Relaxed structures from a DFT study of interstitial H in amorphous Ga-Zn oxide (Ga:Zn = 1:5)

They can include metastable forms and reference structures, such as a clean host or a free molecule. Learned potentials proposed many of the starting structures, and made any amorphous part.

A periodic cell (Ga12HO78Zn60, charge -1), relaxed in r2SCAN:
151
Lattice="12.3414 0 0 0 12.3414 0 0 0 12.3414" pbc="T T T"
Zn 3.142 10.314 0.328
Ga 0.202 11.635 0.256
Zn 6.171 2.594 0.396
O 10.067 6.562 0.382
Zn 2.811 2.852 0.535
O 0.854 3.873 0.513
O 4.762 3.832 0.743
Zn 11.636 8.184 0.721
Zn 6.329 10.937 0.653
O 4.464 11.662 0.746
O 7.885 2.038 0.904
Zn 8.675 7.957 0.862
Ga 1.495 5.541 1.08
O 9.572 12.024 1.098
Zn 9.126 3.484 1.153
O 6.79 9.122 1.339
O 0.011 0.694 1.431
O 12.301 10.142 1.376
Ga 6.085 7.444 1.547
O 2.852 8.789 1.466
O 0.206 6.7 1.556
O 7.616 6.488 1.669
Ga 8.27 0.632 2.045
Zn 0.193 2.78 2.018
Zn 10.916 5.712 2.027
O 10.084 8.704 1.998
Zn 10.42 10.583 2.093
O 10.773 3.738 2.181
O 2.42 2.36 2.282
Zn 4.463 5.006 2.262
O 6.937 11.788 2.294
O 2.552 5.282 2.562
Zn 1.43 9.776 2.56
Zn 4.335 11.788 2.748
Zn 1.574 0.714 2.777
O 4.891 6.944 2.832
Zn 11.072 0.611 3.083
O 8.145 3.87 3.173
Zn 3.787 8.542 3.247
Zn 6.946 10.01 3.195
O 2.341 11.443 3.242
Zn 8.143 5.809 3.366
O 9.161 1.227 3.578
O 4.971 10.073 3.557
O 4.688 1.044 3.722
O 0.136 1.737 3.754
Zn 3.679 2.654 3.784
O 10.036 6.296 3.752
Ga 9.909 8.175 3.795
Zn 9.773 3.117 3.881
O 4.98 4.151 3.89
O 10.465 11.327 3.912
O 8.227 8.848 4.122
O 2.108 8.993 4.229
Zn 6.733 3.57 4.444
Ga 2.207 5.285 4.403
O 0.497 5.88 4.664
Zn 5.186 6.076 4.71
Zn 0.701 7.803 4.899
O 11.293 8.634 4.89
Zn 5.96 0.652 5.013
O 7.043 5.834 4.997
O 2.353 3.536 5.086
Zn 8.892 12.209 5.12
Zn 0.435 2.854 5.239
Zn 2.329 10.871 5.161
O 6.994 11.358 5.226
O 3.428 6.302 5.334
Zn 11.048 5.42 5.386
O 10.838 3.38 5.458
Zn 5.124 10.4 5.51
Zn 11.234 10.489 5.469
Zn 7.91 9.688 5.828
O 6.393 2.338 5.869
O 5.216 8.609 6.151
O 0.635 11.023 6.25
O 3.784 11.539 6.318
Zn 3.426 7.95 6.444
O 9.555 10.65 6.538
Ga 7.707 6.436 6.59
O 9.401 5.758 6.728
O 1.507 7.974 6.73
O 8.746 1.043 6.771
Zn 10.293 2.196 6.97
O 0.947 2.257 7.035
Zn 2.774 3.218 7
O 7.95 8.219 7.12
Zn 0.599 0.336 7.253
O 12.035 5.278 7.352
Ga 7.199 1.862 7.454
Zn 1.35 6.255 7.544
Zn 0.617 9.496 7.529
O 6.34 6.009 7.797
Zn 9.597 8.998 7.783
Zn 4.316 0.205 7.901
O 11.118 0.6 7.937
Zn 5.889 8.137 7.903
O 2.634 4.864 8.117
Zn 0.077 3.514 8.224
Ga 10.36 5.231 8.159
Zn 9.388 11.986 8.187
O 6.214 0.523 8.256
O 3.657 2.079 8.312
Zn 4.394 5.665 8.316
O 3.959 7.543 8.391
O 11.377 8.656 8.411
O 10.418 3.423 8.535
O 7.633 3.059 8.799
O 1.266 0.393 9.18
Zn 6.949 4.759 9.221
O 1.52 9.846 9.176
O 9.29 10.277 9.289
Zn 2.635 8.313 9.527
Zn 2.086 2.089 9.623
O 1.22 6.856 9.552
O 6.343 8.804 9.647
Zn 11.745 0.689 9.767
Zn 4.765 2.668 9.82
O 10.523 6.142 9.759
Ga 11.856 7.453 9.771
O 3.951 11.702 9.794
O 5.021 4.601 9.906
O 8.832 0.661 9.989
Zn 9.299 2.616 10.008
O 0.834 3.592 10.003
Ga 2.13 11.316 9.99
Zn 6.93 0.418 10.089
Zn 1.959 5.148 10.131
Zn 10.973 9.968 10.183
Zn 5.052 10.126 10.28
Zn 7.912 9.775 10.465
O 7.748 5.883 10.576
Zn 6.633 7.372 10.862
O 5.804 1.644 11.109
O 10.997 1.813 11.071
O 3.565 9.136 11.08
O 6.636 11.076 11.111
O 11.427 11.543 11.128
O 3.172 2.112 11.206
O 11.661 8.527 11.206
Ga 9.433 5.714 11.263
Zn 4.218 0.481 11.548
Zn 11.832 3.421 11.518
O 9.686 3.934 11.613
H 8.347 8.522 11.563
Zn 9.787 0.338 11.666
Zn 4.648 5.156 11.684
O 1.874 11.534 11.823
O 2.668 5.84 11.929
O 5.299 6.947 12.236
Zn 3.401 7.652 12.323

A periodic cell (Ga12HO78Zn60, charge -1), relaxed in HSE06:
151
Lattice="12.3414 0 0 0 12.3414 0 0 0 12.3414" pbc="T T T"
Zn 3.142 10.311 0.314
Ga 0.202 11.629 0.254
Zn 6.175 2.598 0.399
O 10.046 6.545 0.379
Zn 2.82 2.871 0.528
O 0.86 3.876 0.506
O 4.768 3.846 0.737
Zn 11.645 8.188 0.721
Zn 6.325 10.93 0.658
O 4.46 11.654 0.746
O 7.889 2.053 0.924
Zn 8.674 7.936 0.889
Zn 9.16 3.467 1.12
Ga 1.5 5.539 1.076
O 9.579 12.029 1.1
O 6.793 9.119 1.347
O 0.011 0.686 1.425
O 12.306 10.141 1.373
O 0.204 6.689 1.53
O 2.852 8.796 1.464
Ga 6.089 7.447 1.561
O 7.604 6.484 1.693
Ga 8.28 0.635 2.043
Zn 0.198 2.777 2.005
Zn 10.913 5.716 2.022
O 10.092 8.7 1.994
Zn 10.423 10.579 2.092
O 10.773 3.737 2.171
O 2.428 2.354 2.269
Zn 4.457 5.008 2.265
O 6.952 11.794 2.281
O 2.544 5.277 2.561
Zn 1.44 9.786 2.562
Zn 1.568 0.719 2.763
O 4.883 6.95 2.827
Zn 4.329 11.789 2.752
Zn 11.074 0.614 3.077
O 8.139 3.863 3.218
Zn 3.783 8.556 3.244
Zn 6.945 10.023 3.195
O 2.335 11.452 3.245
Zn 8.146 5.793 3.383
O 9.168 1.219 3.575
O 4.972 10.078 3.561
O 4.689 1.044 3.723
O 0.135 1.746 3.741
O 10.038 6.302 3.748
Zn 3.679 2.653 3.776
Ga 9.916 8.175 3.791
Zn 9.774 3.112 3.875
O 4.973 4.156 3.89
O 10.477 11.329 3.903
O 8.244 8.863 4.111
O 2.109 9 4.234
Ga 2.209 5.281 4.402
Zn 6.718 3.581 4.471
O 0.506 5.88 4.669
Zn 5.181 6.081 4.698
Zn 0.707 7.805 4.908
O 11.295 8.633 4.884
Zn 5.952 0.658 5.02
O 7.035 5.85 5.009
O 2.353 3.535 5.084
Zn 8.888 12.206 5.12
Zn 0.437 2.849 5.235
Zn 2.323 10.882 5.164
O 6.992 11.358 5.225
O 3.424 6.297 5.332
Zn 11.052 5.419 5.384
O 10.843 3.381 5.455
Zn 5.127 10.398 5.515
Zn 11.234 10.487 5.457
Zn 7.918 9.68 5.82
O 6.388 2.335 5.885
O 5.215 8.616 6.164
O 0.63 11.024 6.257
O 3.79 11.547 6.312
Zn 3.431 7.935 6.448
O 9.554 10.652 6.531
Ga 7.707 6.439 6.595
O 9.393 5.751 6.733
O 1.51 7.975 6.737
O 8.742 1.049 6.769
Zn 10.287 2.203 6.968
O 0.944 2.258 7.033
Zn 2.769 3.217 7
O 7.958 8.216 7.116
Zn 0.59 0.337 7.264
O 12.031 5.287 7.354
Ga 7.198 1.861 7.461
Zn 0.624 9.493 7.534
Zn 1.348 6.257 7.551
O 6.342 6.007 7.797
Zn 9.599 9.013 7.779
Zn 4.321 0.207 7.906
O 11.112 0.605 7.94
Zn 5.886 8.118 7.908
O 2.632 4.863 8.117
Zn 0.083 3.527 8.216
Ga 10.359 5.228 8.152
Zn 9.385 11.992 8.18
O 6.221 0.522 8.262
O 3.657 2.079 8.313
Zn 4.393 5.664 8.326
O 3.947 7.535 8.393
O 11.376 8.658 8.415
O 10.426 3.427 8.529
O 7.636 3.064 8.793
O 1.262 0.388 9.185
Zn 6.939 4.76 9.225
O 1.515 9.847 9.184
O 9.293 10.282 9.289
Zn 2.624 8.31 9.529
Zn 2.091 2.079 9.623
O 1.204 6.854 9.561
O 6.333 8.8 9.644
O 10.513 6.14 9.747
Zn 11.741 0.681 9.768
Zn 4.75 2.667 9.837
Ga 11.842 7.449 9.766
O 3.941 11.693 9.792
O 5.015 4.596 9.91
O 8.831 0.663 9.998
Zn 9.307 2.611 9.995
O 0.843 3.589 9.992
Ga 2.126 11.315 9.992
Zn 6.928 0.426 10.097
Zn 1.958 5.152 10.129
Zn 10.98 9.965 10.176
Zn 5.044 10.117 10.279
Zn 7.889 9.795 10.427
O 7.745 5.871 10.585
Zn 6.694 7.407 10.906
O 5.801 1.645 11.121
O 11.008 1.809 11.075
O 3.561 9.125 11.079
O 6.621 11.078 11.112
O 11.432 11.535 11.128
O 3.172 2.099 11.209
O 11.615 8.506 11.202
Ga 9.433 5.71 11.252
Zn 4.222 0.47 11.543
Zn 11.844 3.422 11.496
O 9.705 3.935 11.59
H 8.278 8.49 11.555
Zn 9.803 0.338 11.667
Zn 4.669 5.177 11.685
O 1.867 11.525 11.819
O 2.676 5.844 11.932
O 5.317 6.959 12.244
Zn 3.419 7.653 12.333

A periodic cell (Ga12HO78Zn60, charge -1), relaxed in r2SCAN:
151
Lattice="12.3414 0 0 0 12.3414 0 0 0 12.3414" pbc="T T T"
Zn 3.464 7.605 0.021
Zn 6.335 2.654 0.282
Zn 3.156 10.275 0.318
Ga 0.236 11.708 0.277
Zn 2.866 2.848 0.526
O 0.898 3.846 0.483
Zn 6.389 10.974 0.612
O 4.849 3.806 0.731
O 4.498 11.614 0.718
Zn 11.883 8.327 0.804
O 8.076 2.22 0.881
Zn 8.645 8.21 0.942
Ga 1.546 5.505 0.997
O 9.588 12.048 1.076
Zn 9.191 3.812 1.346
O 6.869 9.146 1.332
O 0.181 6.637 1.415
O 0.021 10.217 1.42
O 0.037 0.746 1.46
O 2.845 8.762 1.482
Ga 6.204 7.416 1.565
O 7.812 6.559 1.69
O 10.206 8.688 1.919
Ga 8.329 0.748 1.992
Zn 0.293 2.756 2.038
Zn 10.44 10.62 2.086
Zn 4.516 5.009 2.23
O 6.979 11.894 2.223
O 2.424 2.385 2.286
O 10.973 3.734 2.43
O 2.59 5.316 2.513
Zn 1.494 9.795 2.611
Zn 11.503 5.599 2.682
Zn 4.345 11.77 2.706
Zn 1.638 0.713 2.829
O 4.987 6.946 2.842
Zn 11.107 0.644 3.121
O 8.236 3.941 3.21
Zn 3.852 8.532 3.238
Zn 6.999 10.124 3.192
O 2.385 11.432 3.272
Zn 8.236 5.888 3.428
O 5.025 10.08 3.523
O 9.193 1.255 3.571
O 4.661 1.024 3.691
Zn 3.707 2.661 3.788
O 10.106 6.363 3.806
Ga 9.995 8.216 3.755
O 0.227 1.611 3.866
O 4.989 4.163 3.884
O 10.462 11.339 3.908
Zn 9.818 3.108 3.959
O 8.32 8.908 4.051
Ga 2.223 5.259 4.349
O 2.188 8.978 4.263
Zn 6.762 3.64 4.441
O 0.445 5.845 4.449
Zn 5.184 6.104 4.734
O 11.434 8.731 4.739
Zn 6.022 0.617 4.871
Zn 0.755 7.784 4.89
O 7.047 5.835 4.988
O 2.356 3.542 5.095
O 7.05 11.317 5.128
Zn 8.927 12.197 5.083
Zn 2.336 10.872 5.203
Zn 0.465 2.804 5.286
O 3.39 6.313 5.287
O 10.899 3.368 5.511
Zn 11.088 5.426 5.54
Zn 5.146 10.368 5.494
Zn 11.288 10.524 5.465
O 6.461 2.276 5.765
Zn 7.986 9.657 5.804
O 5.201 8.569 6.119
O 0.652 11.06 6.311
O 3.807 11.484 6.324
Zn 3.39 7.942 6.43
O 9.476 5.904 6.566
Ga 7.724 6.43 6.597
O 9.62 10.598 6.551
O 1.458 7.951 6.727
O 8.777 0.978 6.75
Zn 10.312 2.163 6.95
Zn 2.751 3.227 7.041
O 0.93 2.305 7.124
O 7.941 8.233 7.13
Zn 0.584 0.366 7.355
Ga 7.164 1.726 7.369
O 11.915 5.371 7.442
Zn 1.266 6.285 7.648
Zn 0.613 9.496 7.563
O 6.265 5.997 7.711
Zn 9.628 8.948 7.812
Zn 4.3 0.157 7.905
Zn 5.857 8.092 7.888
O 11.111 0.646 8.039
O 2.571 4.878 8.13
O 6.225 0.354 8.173
Ga 10.092 5.304 8.221
Zn 9.442 11.914 8.188
O 3.681 2.053 8.308
Zn 12.323 3.613 8.255
Zn 4.346 5.671 8.315
O 3.9 7.555 8.365
O 10.325 3.452 8.454
O 11.403 8.643 8.459
H 8.528 5.491 8.746
O 7.434 2.903 8.769
Zn 6.978 4.744 9.139
O 1.516 9.887 9.206
O 1.226 0.473 9.288
O 9.344 10.224 9.322
Zn 2.109 2.173 9.644
O 1.214 6.884 9.631
Zn 2.62 8.33 9.556
Zn 9.162 2.466 9.69
O 6.32 8.614 9.688
Zn 4.878 2.622 9.775
O 4.984 4.566 9.835
Ga 11.837 7.469 9.85
O 3.969 11.652 9.81
O 8.812 0.552 9.947
Zn 11.713 0.943 9.879
O 10.577 6.124 9.888
Zn 6.908 0.262 10.022
O 0.761 3.604 10.034
Ga 2.126 11.369 10.008
Zn 1.943 5.134 10.151
Zn 5.075 10.025 10.3
Zn 11.006 10.053 10.273
Zn 7.941 9.543 10.369
O 7.47 5.382 10.943
Zn 6.662 7.151 10.884
O 10.692 2.139 11.037
O 5.88 1.563 11.095
O 3.578 9.081 11.108
O 6.703 10.919 11.069
O 3.236 2.107 11.2
Ga 9.203 6 11.198
O 11.442 11.709 11.155
O 11.633 8.564 11.291
O 8.589 7.833 11.393
Zn 4.252 0.47 11.544
Zn 11.662 3.729 11.581
Zn 4.776 5.103 11.642
Zn 9.742 0.462 11.673
O 2.735 5.81 11.898
O 1.897 11.527 11.852
O 10.079 4.816 12.285
O 5.326 6.9 12.328

A periodic cell (Ga12HO78Zn60, charge -1), relaxed in HSE06:
151
Lattice="12.3414 0 0 0 12.3414 0 0 0 12.3414" pbc="T T T"
Zn 3.47 7.609 0.026
Zn 6.329 2.645 0.287
Zn 3.159 10.274 0.302
Ga 0.236 11.696 0.274
Zn 2.864 2.865 0.522
O 0.899 3.854 0.481
Zn 6.381 10.965 0.616
O 4.846 3.811 0.727
O 4.495 11.611 0.72
Zn 11.875 8.324 0.798
O 8.067 2.224 0.898
Ga 1.542 5.509 1
Zn 8.636 8.196 0.953
O 9.604 12.06 1.086
Zn 9.191 3.817 1.344
O 6.864 9.139 1.335
O 0.04 0.737 1.448
O 0.182 6.637 1.417
O 0.023 10.212 1.418
O 2.848 8.771 1.48
Ga 6.201 7.417 1.571
O 7.799 6.56 1.706
O 10.203 8.688 1.915
Ga 8.335 0.75 1.993
Zn 0.295 2.754 2.028
Zn 10.445 10.616 2.088
Zn 4.504 5.007 2.231
O 6.997 11.892 2.212
O 2.428 2.377 2.277
O 10.976 3.742 2.421
O 2.578 5.307 2.515
Zn 1.503 9.802 2.611
Zn 11.508 5.606 2.697
Zn 4.34 11.77 2.712
Zn 1.625 0.714 2.815
O 4.978 6.948 2.835
Zn 11.101 0.646 3.106
O 8.241 3.946 3.22
Zn 3.849 8.543 3.234
Zn 6.996 10.132 3.193
O 2.379 11.44 3.273
Zn 8.241 5.886 3.441
O 5.026 10.083 3.527
O 9.194 1.255 3.569
O 4.667 1.024 3.691
Ga 10 8.22 3.75
O 0.218 1.619 3.848
Zn 3.707 2.658 3.779
O 10.107 6.373 3.81
Zn 9.827 3.107 3.948
O 4.99 4.162 3.878
O 10.467 11.346 3.903
O 8.332 8.919 4.041
O 2.189 8.985 4.265
Ga 2.222 5.253 4.351
Zn 6.761 3.653 4.451
O 0.45 5.845 4.455
Zn 5.181 6.101 4.717
O 11.437 8.733 4.728
Zn 6.02 0.627 4.879
Zn 0.76 7.788 4.895
O 7.043 5.836 4.998
O 2.354 3.54 5.09
O 7.046 11.318 5.132
Zn 8.923 12.195 5.083
Zn 2.331 10.884 5.203
Zn 0.465 2.795 5.279
O 3.389 6.305 5.282
O 10.901 3.364 5.508
Zn 11.087 5.417 5.549
Zn 5.146 10.366 5.498
Zn 11.285 10.523 5.455
O 6.474 2.279 5.77
Zn 7.992 9.648 5.796
O 5.201 8.576 6.13
O 0.646 11.061 6.314
O 3.811 11.495 6.316
Zn 3.398 7.923 6.435
O 9.617 10.597 6.545
O 9.465 5.869 6.569
Ga 7.727 6.419 6.605
O 8.778 0.981 6.749
O 1.463 7.949 6.73
Zn 10.306 2.171 6.954
Zn 2.739 3.224 7.041
O 0.92 2.305 7.12
O 7.955 8.22 7.118
Zn 0.574 0.366 7.365
Ga 7.172 1.731 7.371
O 11.913 5.379 7.445
Zn 0.623 9.492 7.565
O 6.272 5.99 7.716
Zn 1.267 6.285 7.653
Zn 9.629 8.962 7.811
Zn 4.305 0.163 7.904
Zn 5.863 8.074 7.887
O 11.104 0.648 8.043
O 2.571 4.875 8.129
O 6.228 0.368 8.175
Ga 10.093 5.298 8.223
Zn 9.438 11.917 8.185
O 3.669 2.05 8.31
Zn 12.329 3.623 8.255
Zn 4.347 5.665 8.325
O 3.902 7.545 8.368
O 10.336 3.454 8.459
O 11.405 8.651 8.465
O 7.462 2.909 8.756
H 8.539 5.522 8.762
Zn 6.976 4.733 9.141
O 1.532 9.888 9.198
O 1.222 0.462 9.291
O 9.341 10.226 9.323
Zn 2.101 2.16 9.649
O 1.21 6.885 9.633
Zn 2.621 8.327 9.554
Zn 9.175 2.46 9.691
O 6.324 8.617 9.681
Zn 4.842 2.623 9.794
O 4.976 4.561 9.845
Ga 11.836 7.47 9.845
O 3.965 11.648 9.808
Zn 11.707 0.925 9.881
O 10.578 6.131 9.883
Zn 6.909 0.271 10.027
O 8.812 0.552 9.956
O 0.767 3.604 10.032
Ga 2.127 11.366 10.006
Zn 1.938 5.138 10.152
Zn 5.078 10.024 10.296
Zn 11.004 10.044 10.27
Zn 7.935 9.549 10.367
O 7.467 5.393 10.934
Zn 6.67 7.165 10.894
O 10.701 2.133 11.039
O 5.871 1.565 11.098
O 3.585 9.074 11.105
O 6.699 10.921 11.071
O 3.229 2.094 11.205
Ga 9.198 6.001 11.18
O 11.442 11.697 11.158
O 11.633 8.556 11.286
O 8.593 7.832 11.399
Zn 4.252 0.46 11.539
Zn 11.659 3.732 11.576
Zn 4.782 5.114 11.647
Zn 9.755 0.465 11.678
O 1.889 11.513 11.844
O 2.73 5.817 11.906
O 10.066 4.816 12.266
O 5.33 6.905 12.333

A periodic cell (Ga12HO78Zn60, charge -1), relaxed in r2SCAN:
151
Lattice="12.3414 0 0 0 12.3414 0 0 0 12.3414" pbc="T T T"
Zn 6.262 2.612 0.32
Zn 3.12 10.237 0.287
Ga 0.232 11.656 0.254
Zn 8.74 9.064 0.371
Zn 2.841 2.799 0.535
O 0.936 3.822 0.479
Zn 6.314 10.976 0.588
O 4.791 3.798 0.7
O 4.431 11.597 0.721
Zn 11.77 8.26 0.767
O 8.001 2.19 0.916
Ga 1.539 5.509 0.974
H 8.234 6.573 0.997
O 6.889 9.138 1.28
O 9.757 12.274 1.259
O 0.139 0.741 1.388
Zn 9.229 3.691 1.376
O 0.13 6.591 1.385
O 2.852 8.714 1.442
O 12.338 10.16 1.395
Ga 6.239 7.438 1.483
O 7.637 6.256 1.75
O 10.095 8.644 1.852
Zn 0.304 2.744 2.04
Zn 10.411 10.566 2.049
Ga 8.279 0.752 2.067
Zn 4.508 5.017 2.193
O 7.01 11.815 2.181
O 2.408 2.37 2.312
O 10.974 3.713 2.455
O 2.585 5.328 2.491
Zn 1.469 9.752 2.575
Zn 11.535 5.571 2.731
Zn 4.299 11.735 2.706
Zn 1.602 0.682 2.819
O 5.019 6.942 2.762
Zn 11.046 0.612 2.959
O 8.266 3.876 3.24
Zn 3.847 8.498 3.192
Zn 6.994 10.07 3.173
O 2.361 11.403 3.253
Zn 8.277 5.801 3.511
O 5.018 10.044 3.501
O 4.708 1.022 3.607
O 9.095 1.233 3.666
Ga 9.955 8.201 3.675
O 0.138 1.578 3.819
Zn 3.714 2.637 3.772
O 5.006 4.141 3.831
O 10.458 11.32 3.847
O 10.106 6.33 3.884
Zn 9.839 3.022 3.99
O 8.269 8.823 4.042
O 2.187 8.947 4.211
Ga 2.227 5.246 4.331
Zn 6.749 3.534 4.378
O 0.444 5.817 4.428
O 11.437 8.702 4.618
Zn 5.198 6.064 4.66
Zn 6 0.556 4.846
Zn 0.755 7.765 4.855
O 7.044 5.825 4.995
O 2.352 3.526 5.074
O 7.032 11.274 5.113
Zn 8.94 12.129 5.087
Zn 0.455 2.758 5.238
O 3.423 6.301 5.241
Zn 2.325 10.828 5.172
Zn 11.285 10.482 5.376
O 10.892 3.362 5.537
Zn 11.026 5.396 5.526
Zn 5.141 10.34 5.476
O 6.402 2.233 5.737
Zn 7.966 9.61 5.784
O 5.248 8.573 6.169
O 0.631 11.021 6.256
O 3.801 11.491 6.26
Zn 3.45 7.918 6.419
O 9.614 10.574 6.463
Ga 7.671 6.432 6.602
O 8.768 0.938 6.745
O 1.526 7.93 6.665
O 9.347 5.724 6.771
Zn 10.255 2.181 6.966
Zn 2.734 3.213 7.024
O 0.934 2.24 7.062
O 7.939 8.204 7.126
Zn 0.539 0.314 7.304
Ga 7.149 1.675 7.31
O 12.001 5.29 7.334
Zn 0.564 9.443 7.482
Zn 1.281 6.3 7.611
O 6.266 5.966 7.735
Zn 9.635 8.956 7.796
Zn 4.252 0.137 7.876
O 11.077 0.659 8
Zn 5.912 8.132 7.956
O 6.174 0.364 8.147
O 2.573 4.881 8.103
O 11.4 8.364 8.122
Zn 9.452 11.878 8.145
Zn 0.024 3.506 8.216
Ga 10.34 5.307 8.217
O 3.601 2.022 8.308
Zn 4.332 5.68 8.312
O 3.962 7.566 8.384
O 10.362 3.48 8.509
O 7.565 2.863 8.654
Zn 6.823 4.551 8.985
O 1.498 9.793 9.108
O 1.162 0.379 9.24
O 9.33 10.235 9.224
Zn 2.604 8.277 9.527
Zn 2.021 2.065 9.649
O 1.159 6.877 9.596
Zn 9.215 2.422 9.703
Ga 11.816 7.625 9.746
O 6.456 8.676 9.745
O 3.893 11.614 9.736
Zn 4.672 2.615 9.838
O 4.939 4.534 9.833
O 10.532 6.211 9.798
Zn 11.646 0.729 9.863
Ga 2.063 11.269 9.943
Zn 6.861 0.401 9.983
O 8.777 0.536 10.03
O 0.78 3.585 9.999
Zn 1.911 5.143 10.118
Zn 5.025 9.991 10.235
O 7.725 5.431 10.385
Zn 7.88 9.914 10.448
Zn 6.887 7.143 10.84
O 10.749 2.044 11.001
Zn 10.29 10.032 10.977
O 6.453 11.102 11.025
O 5.801 1.625 11.083
O 3.562 9.05 11.067
O 3.15 2.014 11.209
Ga 9.331 5.811 11.186
O 11.551 8.577 11.245
O 11.348 11.646 11.223
Zn 4.23 0.384 11.482
Zn 11.755 3.573 11.564
Zn 4.715 5.114 11.623
Zn 9.722 0.502 11.764
O 1.858 11.438 11.78
O 2.724 5.821 11.867
O 8.571 7.267 12.001
O 10.111 4.556 12.218
O 5.42 6.87 12.222
Zn 3.535 7.589 12.327

A periodic cell (Ga12HO78Zn60, charge -1), relaxed in HSE06:
151
Lattice="12.3414 0 0 0 12.3414 0 0 0 12.3414" pbc="T T T"
Zn 6.259 2.606 0.32
Zn 3.127 10.239 0.269
Ga 0.233 11.649 0.253
Zn 8.734 9.048 0.383
Zn 2.839 2.81 0.527
O 0.935 3.827 0.476
Zn 6.312 10.969 0.59
O 4.79 3.803 0.694
O 4.43 11.597 0.722
Zn 11.765 8.258 0.762
O 7.994 2.194 0.935
Ga 1.536 5.508 0.975
H 8.219 6.564 1.001
O 6.875 9.131 1.287
O 9.76 12.268 1.256
O 0.136 0.731 1.384
Zn 9.23 3.689 1.376
O 0.133 6.589 1.385
O 2.86 8.726 1.44
O 0.006 10.157 1.391
Ga 6.238 7.434 1.488
O 7.631 6.259 1.761
O 10.103 8.652 1.859
Zn 0.307 2.74 2.032
Ga 8.29 0.748 2.063
Zn 10.433 10.569 2.057
Zn 4.499 5.015 2.192
O 7.024 11.816 2.173
O 2.412 2.361 2.302
O 10.978 3.719 2.447
O 2.575 5.32 2.491
Zn 1.486 9.76 2.573
Zn 11.539 5.578 2.741
Zn 4.296 11.737 2.709
Zn 1.592 0.684 2.81
O 5.012 6.943 2.757
Zn 11.044 0.614 2.958
Zn 3.849 8.511 3.189
Zn 6.989 10.077 3.174
O 8.27 3.88 3.252
O 2.357 11.412 3.255
Zn 8.281 5.799 3.518
O 5.018 10.051 3.508
O 4.709 1.021 3.611
O 9.106 1.232 3.656
Ga 9.959 8.204 3.675
O 0.135 1.591 3.807
Zn 3.714 2.635 3.761
O 5.004 4.143 3.825
O 10.467 11.326 3.849
O 10.106 6.337 3.886
Zn 9.848 3.023 3.98
O 8.278 8.831 4.036
O 2.19 8.952 4.214
Ga 2.228 5.242 4.331
Zn 6.747 3.551 4.39
O 0.45 5.818 4.432
Zn 5.197 6.063 4.643
O 11.437 8.699 4.618
Zn 5.998 0.568 4.853
Zn 0.76 7.771 4.859
O 7.043 5.824 5
O 2.35 3.526 5.07
O 7.029 11.278 5.115
Zn 8.937 12.13 5.085
Zn 0.453 2.757 5.236
O 3.422 6.292 5.239
Zn 2.319 10.838 5.175
Zn 11.283 10.479 5.373
O 10.891 3.365 5.535
Zn 11.023 5.395 5.534
Zn 5.143 10.341 5.482
O 6.415 2.238 5.741
Zn 7.971 9.606 5.777
O 5.247 8.581 6.179
O 0.625 11.019 6.263
O 3.804 11.498 6.256
Zn 3.456 7.901 6.424
O 9.61 10.574 6.456
Ga 7.673 6.427 6.602
O 8.767 0.945 6.74
O 1.529 7.927 6.668
O 9.342 5.715 6.782
Zn 10.249 2.188 6.969
Zn 2.725 3.212 7.024
O 0.926 2.242 7.06
O 7.945 8.194 7.114
Zn 0.53 0.314 7.313
Ga 7.155 1.682 7.313
O 11.995 5.296 7.341
Zn 0.571 9.436 7.49
Zn 1.279 6.3 7.616
O 6.268 5.959 7.728
Zn 9.632 8.967 7.798
Zn 4.257 0.14 7.877
O 11.071 0.662 8.002
Zn 5.916 8.114 7.955
O 6.178 0.377 8.146
O 2.572 4.878 8.103
O 11.396 8.368 8.13
Zn 9.449 11.881 8.135
Zn 0.025 3.514 8.216
Ga 10.338 5.303 8.219
O 3.597 2.023 8.307
Zn 4.333 5.675 8.319
O 3.959 7.555 8.387
O 10.366 3.482 8.511
O 7.572 2.872 8.647
Zn 6.824 4.555 8.994
O 1.506 9.795 9.11
O 1.159 0.373 9.242
O 9.323 10.244 9.218
Zn 2.601 8.276 9.526
Zn 2.023 2.055 9.649
O 1.152 6.875 9.597
Zn 9.219 2.418 9.704
Ga 11.811 7.617 9.742
O 6.457 8.675 9.742
O 3.886 11.609 9.733
Zn 4.66 2.616 9.844
O 4.941 4.533 9.837
O 10.526 6.208 9.796
Zn 11.641 0.717 9.862
Ga 2.062 11.269 9.943
Zn 6.86 0.405 9.985
O 8.773 0.542 10.035
O 0.784 3.58 9.997
Zn 1.902 5.144 10.116
Zn 5.027 9.987 10.232
O 7.731 5.447 10.374
Zn 7.875 9.924 10.449
Zn 6.895 7.154 10.853
O 10.756 2.037 10.999
Zn 10.301 10.025 10.957
O 6.441 11.107 11.024
O 5.797 1.627 11.083
O 3.567 9.042 11.064
O 3.149 2.005 11.209
Ga 9.329 5.811 11.185
O 11.55 8.562 11.239
O 11.354 11.641 11.224
Zn 4.238 0.377 11.473
Zn 11.753 3.572 11.556
Zn 4.711 5.122 11.624
Zn 9.735 0.494 11.761
O 1.852 11.43 11.775
O 2.718 5.826 11.872
O 8.568 7.244 12.023
O 10.101 4.546 12.203
O 5.421 6.87 12.23
Zn 3.539 7.592 12.332
